Relaxed structures from a DFT study of the reaction Si-Si + H2O → Si-OH + H-Si of one molecule with one Si-Si bond in silicon-rich hydrogenated amorphous silicon nitride (SiN:H) with 13% H (modelled as Si52N56H16)

They can include metastable forms, forms that only their symmetry keeps from distorting, and reference structures, such as a clean host or a free molecule. Many lattices were held, and may come from another functional. Learned potentials proposed many of the starting structures, and made any amorphous part.

A cell of the film after the reaction (18 H, 56 N, 1 O and 52 Si atoms), relaxed in r2SCAN+rVV10:
127
Lattice="11.4863 -0.1544 0.0192 -0.1547 11.3908 0.1011 0.0189 0.1016 11.1727" pbc="T T T"
Si 7.398 6.929 0.137
H 4.133 8.036 0.088
N 4.758 5.592 0.215
Si 5.019 3.839 0.424
Si 2.078 3.207 0.528
H 7.682 5.58 0.654
N 8.925 10.45 0.713
N 1.495 1.601 0.884
Si 0.876 10.027 0.919
N -0.029 6.677 1.019
H 4.233 10.356 0.963
Si 4.747 7.135 1.085
Si 9.413 8.893 1.216
N 6.38 7.613 1.39
N 7.882 1.49 1.457
N 11.074 8.996 1.635
Si 10.426 5.223 1.672
Si 7.987 11.223 1.948
N 4.751 3.449 2.086
N 2.008 3.903 2.071
Si 4.87 10.797 2.221
Si 0.355 7.758 2.309
N 6.543 10.308 2.256
N 1.76 10.661 2.295
H 7.515 3.823 2.394
H 8.226 5.409 2.521
Si 1.784 0.957 2.554
Si 4.822 1.752 2.716
N 8.646 8.436 2.687
Si 6.937 8.663 2.673
Si 3.479 4.462 2.82
N 9.158 5.716 2.788
N 1.991 8.011 2.767
Si 7.753 2.447 2.863
Si 0.497 4.186 2.874
Si 3.378 6.888 2.871
H 8.783 11.204 3.188
N 3.24 1.438 3.506
Si 2.299 9.593 3.525
N 6.301 1.896 3.643
N 4.048 9.875 3.552
Si 9.321 7.173 3.695
N 0.519 1.053 3.841
N 11.038 7.217 3.769
N 9.15 2.326 3.873
Si 10.919 2.312 4.021
N 1.134 4.986 4.305
N 6.401 8.41 4.289
N 4.007 7.259 4.436
H 8.929 2.825 4.741
Si 4.785 8.804 4.669
H 6.6 5.841 4.752
Si 2.621 4.099 4.892
Si 0.405 6.428 4.891
N 1.389 9.902 5.065
Si 3.144 1.86 5.228
Si 0.873 0.083 5.286
Si 6.332 2.114 5.321
N 8.672 7.309 5.307
Si 6.973 7.145 5.364
H 6.856 3.469 5.647
N 10.965 2.824 5.704
N 1.594 7.308 5.723
H 7.282 1.115 5.87
N 4.751 1.785 5.904
Si 3.24 6.723 5.865
N 10.691 5.848 6.065
N 3.152 5.037 6.203
N 2.115 0.879 6.251
N 10.953 -0.035 6.374
Si 1.082 8.768 6.431
N 4.619 9.162 6.366
Si 11.23 4.318 6.641
Si 9.807 7.217 6.63
H 8.613 9.934 6.703
H 5.03 10.039 6.688
N 10.842 8.617 6.765
Si 10.769 1.607 6.893
N 6.4 7.155 7.033
Si 4.726 7.671 7.277
Si 9.959 10.033 7.294
Si 1.887 5.086 7.398
H 7.671 -0.012 7.643
Si 4.964 1.43 7.591
H 10.358 4.175 7.808
H 8.404 4.345 7.795
H 5.018 11.382 7.9
Si 1.981 1.257 7.976
N 9.475 1.887 8.01
N 0.507 2.14 8.05
N 6.435 2.217 8.137
N 1.8 8.729 8.066
N 7.582 4.77 8.22
N 9.027 7.239 8.203
Si 7.881 1.254 8.347
N 3.533 2.015 8.317
Si 7.453 6.503 8.289
Si 2.266 7.059 8.548
N 2.133 4.212 8.846
N 4.927 4.54 8.894
N 4.042 7.25 8.875
Si 6.432 3.737 8.967
N 9.678 9.967 9.105
Si 10.759 2.241 9.232
Si 3.584 3.471 9.213
N 1.701 0.08 9.267
Si 2.122 9.825 9.423
Si 9.734 8.197 9.567
O 3.739 10.007 9.594
Si 5.013 6.101 9.726
H 4.215 9.161 9.662
N 6.618 6.801 9.761
N 1.239 6.429 9.852
N 8.077 0.974 10.028
N 10.972 3.759 9.989
Si 1.066 4.678 10.11
H 8.984 5.28 10.213
Si 9.279 11.236 10.349
N 10.758 0.968 10.375
Si 0.319 7.626 10.645
N 6.493 3.348 10.729
Si 0.857 0.601 10.793
N 1.413 9.023 10.822
N 3.636 3.202 10.902
Si 9.577 4.163 10.977
Si 7.897 2.357 11.105
N 8.836 7.982 11.06

A cell of the film with the gas or its products, at a minimum along the reaction's path (18 H, 56 N, 1 O and 52 Si atoms), relaxed in r2SCAN+rVV10:
127
Lattice="10.9977 -0.0205 -0.093 -0.0211 11.4647 -0.0557 -0.0921 -0.0551 11.6884" pbc="T T T"
N 9.802 7.289 -0.074
N 7.175 10.861 -0.013
Si 1.997 4.808 0.143
N 1.135 1.226 0.296
Si 5.121 3.824 0.349
N 2.948 8.517 0.288
Si 8.805 11.239 0.378
Si 5.828 0.017 0.899
N 8.811 1.452 0.949
Si 7.393 5.739 0.921
Si 7.745 2.848 0.998
Si 8.763 8.289 0.984
Si 4.528 8.658 0.979
H 4.37 2.81 1.134
N 8.618 4.382 1.087
N 0.914 10.04 1.233
N 5.722 5.214 1.312
Si 1.504 8.394 1.255
N 9.245 9.901 1.592
N 4.853 10.245 1.643
N 2.99 4.884 1.667
Si 1.042 1.641 1.973
N 7.96 7.057 2.008
N 0.72 3.393 2.112
Si 10.105 4.207 2.16
Si 4.407 5.85 2.222
N 4.287 7.595 2.357
Si 10.721 10.343 2.364
N 10.821 0.598 2.569
Si 9.366 1.422 2.594
N 6.851 2.706 2.55
Si 6.577 1.029 2.893
N 10.233 5.766 2.886
N 1.562 7.828 2.877
Si 2.15 4.013 2.953
Si 4.224 11.002 3.096
N 9.457 3.024 3.215
N 8.18 0.557 3.429
Si 8.639 6.334 3.443
Si 2.665 1.209 3.599
Si 3.132 8.175 3.596
Si 0.646 6.54 3.713
H 10.928 9.676 3.656
Si 7.874 3.378 3.802
N 7.508 5.047 3.934
N 4.555 5.503 3.897
N 1.744 5.265 4
N 3.499 9.759 4.046
N 5.468 0.425 4.109
N 3.012 2.879 4.056
H 6.672 8.382 4.514
Si 5.984 5.207 4.804
Si 3.134 5.747 4.851
N 8.931 7.248 4.909
N 2.23 0.413 5.141
Si 8.404 0.855 5.091
N 2.939 7.389 5.132
N 7.878 2.506 5.305
H 9.813 0.699 5.471
N 5.483 3.696 5.524
Si 3.769 3.287 5.63
Si 10.501 6.665 5.61
Si 7.383 7.684 5.613
Si 3.035 10.421 5.585
N 7.382 11.126 5.738
Si 5.79 0.185 5.827
H 9.438 9.704 5.76
H 10.166 5.265 6.02
H 10.908 10.685 5.956
N 6.404 6.337 6.074
H 0.616 2.235 6.195
N 3.213 4.819 6.226
Si 1.761 1.363 6.531
Si 6.698 2.947 6.456
N 4.498 10.714 6.47
Si 2.196 7.752 6.64
N 2.043 9.45 6.64
Si 8.379 10.148 6.659
N 3.197 2.255 6.923
N 6.03 1.499 6.967
N 0.552 7.242 7.008
N 7.577 8.666 7.006
Si 0.607 10.295 7.251
N 7.153 4.126 7.676
H 8.157 4.332 7.669
Si 3.889 5.396 7.687
Si 6.219 5.644 7.681
N 3.234 7.011 7.821
N 1.377 0.288 7.856
N 8.859 11.116 8.01
H 8.386 0.525 8.242
Si 4.53 10.59 8.244
N 10.649 9.364 8.34
Si 6.87 8.432 8.524
Si 5.56 1.206 8.604
Si 3.623 2.533 8.619
Si -0.01 7.694 8.608
H 9.761 6.87 8.747
N 5.2 9.006 8.69
N 3.459 4.218 8.895
N 6.779 6.756 8.954
H 8.352 3.099 9.117
Si 3.964 7.841 9.143
Si 2.465 0.024 9.192
Si 9.378 10.138 9.308
H 6.69 1.304 9.541
O 8.736 2.329 9.568
H 9.682 2.515 9.706
N 7.929 9.152 9.681
N 2.641 1.682 9.768
H 0.271 2.761 10.003
N 0.983 7.579 10.034
N 4.469 6.441 10.152
N 1.734 10.422 10.293
Si 2.282 8.751 10.365
H 6.697 2.832 10.527
Si 3.703 4.924 10.456
Si 6.111 6.683 10.654
Si 1.474 2.44 10.848
H 9.178 7.103 10.75
N 9.922 10.868 10.803
Si 7.182 9.15 11.262
N 6.463 2.97 11.502
Si 0.394 6.847 11.549
N 5.719 8.261 11.489
Si 0.619 10.982 11.485
H 4.861 0.663 11.611

A cell of the film after the reaction (18 H, 56 N, 1 O and 52 Si atoms), relaxed in r2SCAN+rVV10:
127
Lattice="10.9977 -0.0205 -0.093 -0.0211 11.4647 -0.0557 -0.0921 -0.0551 11.6884" pbc="T T T"
N 9.9 7.253 -0.038
N 7.225 10.744 -0.028
Si 1.999 4.744 0.105
Si 5.238 3.766 0.206
N 3.02 8.504 0.226
N 1.161 1.171 0.273
Si 8.845 11.141 0.389
Si 5.867 11.407 0.814
Si 4.608 8.558 0.91
N 8.869 1.351 0.984
Si 8.842 8.228 1.013
Si 7.775 2.727 1.071
H 4.481 2.871 1.136
N 8.671 4.268 1.129
Si 7.543 5.654 1.114
N 5.827 5.209 1.179
Si 1.586 8.343 1.207
N 0.97 9.981 1.2
N 3.034 4.832 1.606
N 9.308 9.841 1.609
N 4.961 10.13 1.614
Si 1.11 1.569 1.951
N 0.784 3.316 2.102
Si 4.473 5.77 2.131
N 8.074 7.016 2.102
Si 10.182 4.107 2.19
N 4.341 7.51 2.287
Si 10.803 10.273 2.357
N 10.91 0.522 2.589
Si 9.447 1.325 2.623
N 6.911 2.625 2.615
N 1.626 7.77 2.829
Si 6.646 0.937 2.902
Si 2.23 3.949 2.904
N 10.31 5.671 2.904
Si 4.308 10.911 3.046
N 9.538 2.928 3.248
N 8.25 0.488 3.471
Si 2.76 1.146 3.542
Si 8.752 6.266 3.5
Si 3.2 8.108 3.534
Si 0.731 6.478 3.685
H 0.02 9.61 3.731
Si 7.959 3.3 3.835
N 4.629 5.425 3.809
N 7.594 4.978 3.904
N 1.823 5.2 3.949
N 3.096 2.817 4.007
N 3.571 9.686 4.004
N 5.526 0.334 4.094
H 6.815 8.37 4.45
Si 6.047 5.15 4.731
Si 3.215 5.687 4.783
N 9.022 7.171 4.956
N 2.304 0.357 5.08
Si 8.466 0.821 5.128
N 3.006 7.326 5.066
N 7.961 2.476 5.356
H 9.871 0.656 5.513
N 5.549 3.661 5.484
Si 3.093 10.366 5.532
Si 3.83 3.235 5.588
Si 10.596 6.583 5.6
Si 7.455 7.655 5.579
H 9.473 9.667 5.735
Si 5.825 0.138 5.813
N 7.424 11.113 5.771
H 10.301 5.163 5.971
N 6.442 6.312 5.974
H -0.051 10.642 5.991
H 0.674 2.18 6.102
N 3.274 4.77 6.165
N 4.535 10.671 6.449
Si 1.812 1.309 6.462
Si 6.732 2.918 6.454
Si 2.24 7.708 6.561
N 2.082 9.401 6.568
Si 8.423 10.104 6.646
N 6.028 1.476 6.93
N 3.238 2.208 6.879
N 0.612 7.196 6.983
N 7.59 8.645 6.97
Si 0.653 10.242 7.193
Si 3.911 5.373 7.635
Si 6.221 5.647 7.565
N 7.119 4.105 7.694
N 3.277 6.995 7.73
N 1.411 0.241 7.787
H 8.115 4.194 7.909
N 8.887 11.069 8.015
Si 4.545 10.584 8.226
H 8.251 0.361 8.251
N 10.688 9.323 8.295
Si 6.873 8.443 8.484
Si 5.584 1.202 8.574
Si 3.621 2.51 8.581
Si 0.036 7.651 8.575
H 9.807 6.825 8.708
N 5.207 9.014 8.686
N 3.459 4.192 8.828
N 6.743 6.776 8.822
Si 2.471 0.006 9.15
Si 3.941 7.84 9.065
Si 9.418 10.068 9.298
H 6.8 1.324 9.421
H 6.712 4.452 9.555
N 2.623 1.664 9.717
N 7.978 9.07 9.66
H 0.182 2.651 10.004
N 1.019 7.542 10.004
N 4.348 6.435 10.059
N 1.746 10.398 10.248
Si 2.303 8.737 10.318
Si 3.666 4.878 10.4
O 6.42 4.851 10.405
Si 6.017 6.506 10.414
H 6.826 2.562 10.635
Si 1.425 2.395 10.801
H 9.26 7.036 10.803
N 9.951 10.793 10.797
Si 7.244 9.015 11.251
N 5.807 8.057 11.431
H 7.544 6.331 11.469
Si 0.475 6.792 11.528
Si 0.65 10.934 11.463
H 4.863 0.517 11.589
N 6.481 2.607 11.588

A cell of the film with the gas or its products, at a minimum along the reaction's path (18 H, 56 N, 1 O and 52 Si atoms), relaxed in r2SCAN+rVV10:
127
Lattice="10.9977 -0.0205 -0.093 -0.0211 11.4647 -0.0557 -0.0921 -0.0551 11.6884" pbc="T T T"
N 9.843 7.184 -0.062
H 3.651 1.419 0.005
Si 2.007 4.738 0.138
N 7.252 10.718 0.062
N 1.007 1.186 0.263
Si 5.206 3.835 0.322
N 2.976 8.453 0.284
Si 8.849 11.133 0.417
H 3.145 0.232 0.819
Si 5.822 11.381 0.773
O 3.617 1.077 0.922
N 8.825 1.379 0.924
Si 7.434 5.694 0.922
Si 7.767 2.783 0.986
Si 8.824 8.194 1
Si 4.553 8.585 0.984
N 8.644 4.315 1.079
H 4.528 2.905 1.202
N 0.968 10.007 1.236
N 5.761 5.215 1.305
Si 1.53 8.339 1.252
N 9.319 9.79 1.622
N 4.85 10.182 1.631
N 3.003 4.818 1.664
Si 1.033 1.576 1.964
N 7.999 6.988 2.021
N 0.734 3.329 2.111
Si 10.122 4.135 2.164
Si 4.423 5.788 2.224
N 4.297 7.53 2.365
Si 10.777 10.278 2.389
N 6.858 2.641 2.52
N 10.815 0.53 2.574
Si 9.365 1.351 2.578
Si 6.567 0.961 2.84
N 10.25 5.688 2.897
N 1.573 7.765 2.874
Si 2.169 3.94 2.951
Si 4.217 10.929 3.101
N 9.461 2.948 3.207
N 8.165 0.484 3.39
Si 8.659 6.253 3.455
Si 2.647 1.121 3.61
Si 3.142 8.105 3.603
Si 0.663 6.471 3.715
Si 7.876 3.3 3.79
H 0.026 9.66 3.781
N 7.518 4.97 3.93
N 4.568 5.43 3.897
N 1.76 5.195 3.995
N 5.475 0.356 4.077
N 3.016 2.797 4.059
N 3.517 9.681 4.063
H 6.685 8.282 4.513
Si 5.996 5.128 4.804
Si 3.144 5.675 4.852
N 8.947 7.164 4.92
Si 8.397 0.766 5.054
N 2.942 7.316 5.136
N 2.231 0.342 5.166
N 7.869 2.416 5.285
H 9.811 0.611 5.421
N 5.493 3.624 5.528
Si 3.778 3.213 5.634
Si 10.518 6.585 5.614
Si 7.397 7.591 5.617
Si 3.043 10.351 5.595
N 7.39 11.028 5.708
Si 5.799 0.1 5.801
H 9.468 9.626 5.77
H 10.204 5.179 6.01
H 10.915 10.656 5.982
N 6.422 6.245 6.077
H 0.63 2.174 6.216
N 3.216 4.745 6.226
Si 1.774 1.299 6.549
Si 6.703 2.862 6.456
N 4.512 10.642 6.471
Si 2.197 7.685 6.643
Si 8.386 10.059 6.645
N 2.048 9.386 6.651
N 6.039 1.404 6.945
N 3.215 2.185 6.942
N 0.555 7.18 7.013
N 7.585 8.582 7.003
Si 0.623 10.242 7.264
N 7.07 4.007 7.716
Si 3.897 5.336 7.682
Si 6.22 5.558 7.683
N 3.234 6.947 7.822
N 1.394 0.232 7.881
N 8.833 11.043 8.009
H 8.194 0.334 8.236
H 7.978 3.982 8.177
Si 4.565 10.527 8.248
N 10.655 9.313 8.342
Si 6.88 8.344 8.522
Si 5.603 1.146 8.597
Si 3.645 2.475 8.636
Si -0.002 7.64 8.611
N 5.215 8.936 8.688
H 9.77 6.821 8.761
N 3.472 4.158 8.896
N 6.787 6.67 8.953
Si 3.972 7.781 9.135
Si 2.489 -0.031 9.203
Si 9.366 10.054 9.305
H 6.801 1.298 9.464
N 7.938 9.061 9.68
N 2.663 1.63 9.816
H 0.205 2.673 9.908
N 1.001 7.532 10.031
N 4.473 6.393 10.151
N 1.759 10.377 10.314
Si 2.302 8.697 10.365
H 6.808 2.999 10.477
Si 3.72 4.872 10.451
Si 6.12 6.612 10.655
Si 1.37 2.395 10.805
H 9.206 6.979 10.774
N 9.918 10.759 10.803
H 5.137 0.296 11.234
Si 7.234 9.037 11.282
N 6.518 2.928 11.447
Si 0.437 6.781 11.546
N 5.753 8.18 11.505
Si 0.594 10.922 11.472

A cell of the film with the gas or its products, at a minimum along the reaction's path (18 H, 56 N, 1 O and 52 Si atoms), relaxed in r2SCAN+rVV10:
127
Lattice="10.9977 -0.0205 -0.093 -0.0211 11.4647 -0.0557 -0.0921 -0.0551 11.6884" pbc="T T T"
N 9.832 7.207 -0.1
N 7.18 10.763 -0.063
N 0.9 1.171 0.096
Si 1.977 4.694 0.108
Si 5.217 3.836 0.277
N 2.979 8.443 0.273
Si 8.807 11.151 0.339
H 3.239 1.773 0.601
Si 5.839 11.368 0.825
N 8.775 1.38 0.867
Si 7.765 2.798 0.943
Si 7.448 5.691 0.889
Si 8.797 8.213 0.951
Si 4.558 8.528 0.953
N 8.658 4.319 1.052
H 4.642 2.834 1.15
Si 1.519 8.325 1.225
N 0.919 9.964 1.157
N 5.778 5.213 1.275
O 2.857 1.89 1.484
N 3.04 4.809 1.613
N 9.251 9.821 1.562
N 4.946 10.095 1.645
Si 1.171 1.591 1.793
N 0.748 3.359 2.019
N 8.002 6.994 1.986
Si 10.152 4.131 2.124
Si 4.437 5.764 2.199
Si 10.739 10.297 2.29
N 10.842 0.538 2.378
N 4.299 7.506 2.355
Si 9.405 1.354 2.495
N 6.869 2.637 2.494
H 3.312 0.28 2.838
Si 6.608 0.963 2.84
Si 2.197 3.925 2.876
N 10.259 5.686 2.861
N 1.569 7.776 2.86
Si 4.408 10.752 3.134
N 9.488 2.939 3.162
N 8.215 0.492 3.356
Si 8.669 6.249 3.414
Si 3.135 8.073 3.586
Si 0.672 6.455 3.685
H -0.028 9.691 3.695
Si 2.342 1.249 3.808
Si 7.906 3.294 3.751
N 7.532 4.959 3.898
N 1.78 5.182 3.934
N 4.577 5.397 3.874
N 5.482 0.344 4.076
N 2.988 2.812 4.13
N 3.543 9.651 4.081
H 6.692 8.251 4.469
Si 6.008 5.104 4.777
Si 3.147 5.642 4.825
N 8.959 7.149 4.888
Si 8.443 0.768 5.019
N 2.944 7.287 5.115
N 2.262 0.311 5.249
N 7.888 2.409 5.251
H 9.854 0.614 5.399
N 5.505 3.605 5.524
Si 10.528 6.564 5.585
Si 7.406 7.568 5.579
Si 3.086 10.32 5.627
Si 3.788 3.212 5.665
H 9.489 9.598 5.726
N 7.425 11.022 5.657
Si 5.84 0.094 5.813
H 10.205 5.16 5.983
N 6.43 6.227 6.046
H -0.053 10.649 6.072
N 3.22 4.742 6.222
H 0.673 2.154 6.252
Si 6.734 2.853 6.436
N 4.557 10.629 6.476
Si 1.807 1.284 6.633
Si 2.209 7.654 6.629
Si 8.405 10.037 6.597
N 2.078 9.359 6.659
N 6.09 1.391 6.948
N 3.255 2.167 6.966
N 0.566 7.154 6.989
N 7.581 8.572 6.957
Si 0.641 10.211 7.268
N 7.101 3.999 7.691
Si 3.912 5.323 7.676
Si 6.232 5.54 7.652
N 3.246 6.931 7.809
N 1.403 0.196 7.911
N 8.846 11.016 7.959
H 8.014 3.991 8.143
H 8.22 0.319 8.18
N 10.65 9.273 8.314
Si 4.593 10.521 8.26
Si 6.876 8.324 8.476
Si 5.648 1.143 8.604
Si 0.007 7.604 8.592
Si 3.69 2.461 8.655
H 9.781 6.78 8.736
N 5.22 8.917 8.668
N 3.492 4.143 8.886
N 6.794 6.653 8.915
Si 3.977 7.766 9.123
Si 2.494 11.411 9.167
Si 9.354 10.022 9.259
H 6.843 1.284 9.472
N 7.922 9.044 9.633
H 0.248 2.69 9.711
N 2.69 1.61 9.792
N 1.008 7.498 10.013
N 4.481 6.375 10.127
Si 2.302 8.671 10.35
N 1.743 10.331 10.272
H 6.884 3.112 10.434
Si 3.704 4.866 10.441
Si 6.132 6.59 10.619
Si 1.339 2.37 10.686
H 9.213 7.021 10.721
N 9.874 10.728 10.746
Si 7.202 9.048 11.225
N 6.547 2.974 11.381
Si 0.562 10.903 11.401
Si 0.426 6.754 11.53
N 5.746 8.159 11.465
H 4.852 0.534 11.615

A cell of the film after the reaction (18 H, 56 N, 1 O and 52 Si atoms), relaxed in r2SCAN+rVV10:
127
Lattice="10.9977 -0.0205 -0.093 -0.0211 11.4647 -0.0557 -0.0921 -0.0551 11.6884" pbc="T T T"
N 9.812 7.214 -0.08
H 4.945 0.66 -0.021
N 7.145 10.767 -0.017
Si 1.976 4.728 0.12
Si 5.134 3.817 0.332
N 2.962 8.435 0.287
Si 8.779 11.163 0.353
N 8.729 1.406 0.857
Si 7.402 5.698 0.918
Si 5.802 11.38 0.878
H 3.164 1.44 0.983
Si 7.706 2.809 0.965
Si 8.778 8.221 0.972
Si 4.524 8.576 1
N 8.612 4.329 1.065
N 0.924 9.998 1.125
H 4.526 2.778 1.163
Si 1.508 8.342 1.238
N 5.74 5.186 1.314
Si 0.935 1.701 1.542
N 3.023 4.776 1.639
N 9.253 9.831 1.574
O 2.604 1.692 1.735
N 4.819 10.173 1.68
N 0.705 3.38 1.998
N 7.975 7.001 2.006
Si 10.101 4.166 2.126
N 10.816 0.594 2.216
Si 4.412 5.774 2.232
Si 10.753 10.339 2.249
N 4.272 7.513 2.377
Si 9.365 1.389 2.479
N 6.855 2.628 2.532
Si 6.606 0.942 2.886
Si 2.193 3.888 2.921
N 10.243 5.707 2.866
N 1.55 7.799 2.878
N 9.476 2.957 3.164
Si 4.218 10.901 3.174
N 8.242 0.491 3.364
Si 8.653 6.265 3.434
H 1.281 1.276 3.5
Si 3.125 8.093 3.624
Si 0.667 6.46 3.7
H 0.028 9.858 3.698
Si 2.689 1.084 3.814
Si 7.894 3.301 3.776
N 7.525 4.968 3.916
N 1.762 5.165 3.948
N 4.569 5.415 3.906
N 5.518 0.326 4.115
N 3.058 2.793 4.109
N 3.568 9.635 4.143
H 6.68 8.256 4.502
Si 6.005 5.113 4.805
Si 3.129 5.638 4.847
N 8.953 7.16 4.905
Si 8.487 0.772 5.028
N 2.896 7.277 5.137
N 7.917 2.41 5.267
N 2.4 0.283 5.357
H 9.909 0.633 5.38
N 5.528 3.606 5.544
Si 10.521 6.569 5.603
Si 7.401 7.575 5.606
Si 3.811 3.204 5.657
Si 3.158 10.284 5.707
N 7.488 11.012 5.656
Si 5.893 0.064 5.825
H 9.539 9.568 5.776
H 10.194 5.166 6.001
N 6.435 6.229 6.078
H 0.002 10.635 6.092
H 0.739 2.141 6.244
N 3.226 4.727 6.233
Si 6.757 2.845 6.453
N 4.654 10.571 6.526
Si 1.868 1.276 6.649
Si 8.442 10.025 6.617
Si 2.204 7.646 6.668
N 2.127 9.349 6.755
N 6.147 1.366 6.965
N 3.313 2.177 6.987
N 0.552 7.165 7.01
N 7.593 8.572 6.987
Si 0.678 10.223 7.309
N 7.114 3.994 7.711
Si 3.92 5.309 7.688
Si 6.243 5.533 7.682
N 3.248 6.909 7.834
N 1.42 0.218 7.953
N 8.854 11.024 7.974
H 8.22 0.324 8.174
H 8.012 3.972 8.191
N 10.652 9.29 8.342
Si 4.647 10.512 8.298
Si 6.884 8.316 8.505
Si 5.714 1.135 8.623
Si -0.008 7.619 8.611
Si 3.771 2.462 8.656
N 5.23 8.898 8.713
H 9.763 6.8 8.756
N 3.517 4.137 8.912
N 6.803 6.646 8.954
Si 3.976 7.756 9.144
Si 2.542 11.412 9.171
Si 9.341 10.03 9.274
H 6.912 1.293 9.49
H 0.422 2.848 9.537
N 7.909 9.059 9.663
N 2.778 1.606 9.79
N 0.993 7.507 10.031
N 4.482 6.377 10.158
N 1.762 10.334 10.267
Si 2.301 8.666 10.363
H 6.753 3.035 10.458
Si 3.697 4.875 10.461
Si 1.425 2.433 10.564
Si 6.12 6.608 10.659
H 9.187 7.018 10.746
N 9.85 10.741 10.76
Si 7.176 9.06 11.255
Si 0.548 10.911 11.346
N 6.469 2.975 11.429
Si 0.406 6.774 11.548
N 5.721 8.18 11.518
N 0.767 1.182 11.597

A cell of the film with the gas or its products, at a minimum along the reaction's path (18 H, 56 N, 1 O and 52 Si atoms), relaxed in r2SCAN+rVV10:
127
Lattice="11.2671 -0.0066 -0.0688 -0.0067 11.2445 -0.048 -0.0685 -0.0476 11.0235" pbc="T T T"
Si 9.15 6.705 0.142
H 11.223 4.298 0.208
H 5.418 8.685 0.246
Si 2.035 0.117 0.522
H 0.581 0.354 0.542
H 9.621 1.22 0.549
N 2.82 1.616 0.578
N 4.843 5.857 0.566
Si 2.303 7.33 0.585
Si 3.493 4.734 0.734
N 7.726 5.928 0.73
Si 0.171 8.371 0.795
Si 8.203 1.127 0.933
H 10.224 10.74 1.154
N 7.528 2.647 1.379
N 2.233 5.758 1.363
N 5.08 0.745 1.48
N 10.059 7.505 1.456
N 3.554 8.104 1.661
N 4.101 3.56 1.896
Si 4.746 6.903 1.942
N 2.342 10.497 1.942
Si 3.785 1.855 1.999
H 0.027 3.825 2.129
N 10.447 10.747 2.154
N 7.784 0.147 2.269
Si 0.702 9.926 2.338
Si 7.279 5.899 2.396
N 6.299 7.327 2.408
Si 6.114 0.227 2.712
Si 3.605 9.496 2.665
N 5.424 9.894 2.957
Si 7.302 2.893 3.117
N 6.538 4.474 3.063
Si 2.445 5.863 3.081
Si 9.021 10.639 3.081
Si 9.424 7.63 3.184
Si 4.84 4.37 3.296
N 4.158 5.95 3.275
N 8.348 9.03 3.315
N 8.619 6.115 3.36
Si 6.609 8.657 3.42
Si 0.398 3.813 3.551
H 0.734 9.221 3.603
N 3.253 1.505 3.652
N 6.142 1.662 3.758
N 1.991 4.38 3.777
H 1.133 11.169 3.901
N 1.648 7.042 4.027
N 8.779 3.107 4.118
N 0.221 2.247 4.226
Si 1.659 1.228 4.368
N 10.79 4.975 4.384
Si 9.078 4.845 4.46
N 9.388 0.273 4.571
H 3.999 10.502 4.59
N 10.375 7.664 4.657
Si 4.766 1.856 4.81
N 4.474 3.616 4.797
Si 2.327 8.475 4.812
Si 9.929 1.884 4.916
Si 0.277 6.434 4.935
H 5.63 7.307 4.998
N 6.282 8.091 4.979
O 4.512 11.108 5.162
Si 2.872 4.165 5.265
H 8.487 5.165 5.778
N 1.057 9.385 5.757
Si 8.997 10.499 5.868
Si 10.575 8.806 5.961
N 1.84 1.028 6.081
N 3.342 7.758 6.11
N 7.234 10.472 6.107
H 4.117 11.053 6.079
H 7.814 1.671 6.293
Si 6.405 8.975 6.427
N 5.298 1.608 6.538
N 0.89 6.422 6.535
Si 2.653 6.19 6.568
H 10.377 4.455 6.703
Si 1.642 10.696 6.736
N 10.256 1.889 6.786
Si 2.152 2.623 6.766
Si 6.811 0.782 6.909
H 7.992 7.332 6.916
Si 4.162 8.811 7.23
N 7.39 7.98 7.425
N 3.235 10.314 7.399
Si 10.203 0.234 7.543
Si 4.247 2.418 7.616
Si 10.703 3.371 7.623
N 10.332 8.157 7.647
H 7.457 3.368 7.946
N 1.17 3.377 8.005
N 0.487 10.82 8.02
Si 0.379 7.057 8.062
H 4.852 3.613 8.248
N 2.929 5.843 8.263
H 5.848 5.855 8.566
N 1.566 8.167 8.635
N 4.263 8.196 8.85
N 9.186 10.691 8.786
N 3.378 1.482 8.851
Si 1.856 4.667 8.98
Si 3.468 11.035 8.962
Si 7.885 0.575 9.071
Si 8.241 2.9 9.137
N 9.806 3.675 9.095
Si 7.151 7.708 9.073
Si 9.647 8.999 9.127
N 0.437 5.711 9.252
N 6.525 6.11 9.286
Si 2.897 7.292 9.307
Si 0.98 9.654 9.265
N 4.96 10.687 9.713
Si 5.428 9.01 9.846
N 8.626 7.865 9.947
Si 10.442 4.953 10.139
N 2.266 10.449 10.055
N 10.964 9.172 10.247
Si 3.516 2.397 10.284
N 2.856 3.987 10.275
N 5.26 2.276 10.438
N 7.241 0.347 10.676
Si 6.277 5.407 10.814
Si 5.562 0.624 10.862
Si 6.675 3.203 10.911
